Relaxed surfaces of BiTe3Y4 (Pm-3m)

Miller indices refer to the conventional cell with roughly a = 6.1 Å. A slab's termination, or an adsorbate's site, needn't be the most stable one. Unless it was free, the lattice is the bulk crystal's, which may come from another functional.

A (100) slab (3 Bi, 9 Te and 12 Y atoms), relaxed in PBEsol with the first 8 atoms held:
24
Lattice="6.1188 0 0 0 6.1188 0 0 0 30.5969" pbc="T T F"
Bi 0 0 13.769
Y 3.059 0 13.769
Y 0 3.059 13.769
Te 3.059 3.059 13.769
Y 0 0 16.828
Te 3.059 0 16.828
Te 0 3.059 16.828
Y 3.059 3.059 16.828
Bi 0 0 7.327
Te 3.059 3.059 7.483
Y 3.059 0 7.886
Y 0 3.059 7.886
Y 0 0 10.582
Y 3.059 3.059 10.616
Te 3.059 0 10.803
Te 0 3.059 10.803
Bi 0 0 19.806
Te 3.059 3.059 19.772
Y 3.059 0 20.038
Y 0 3.059 20.038
Y 0 0 22.748
Y 3.059 3.059 22.665
Te 3.059 0 23.214
Te 0 3.059 23.214
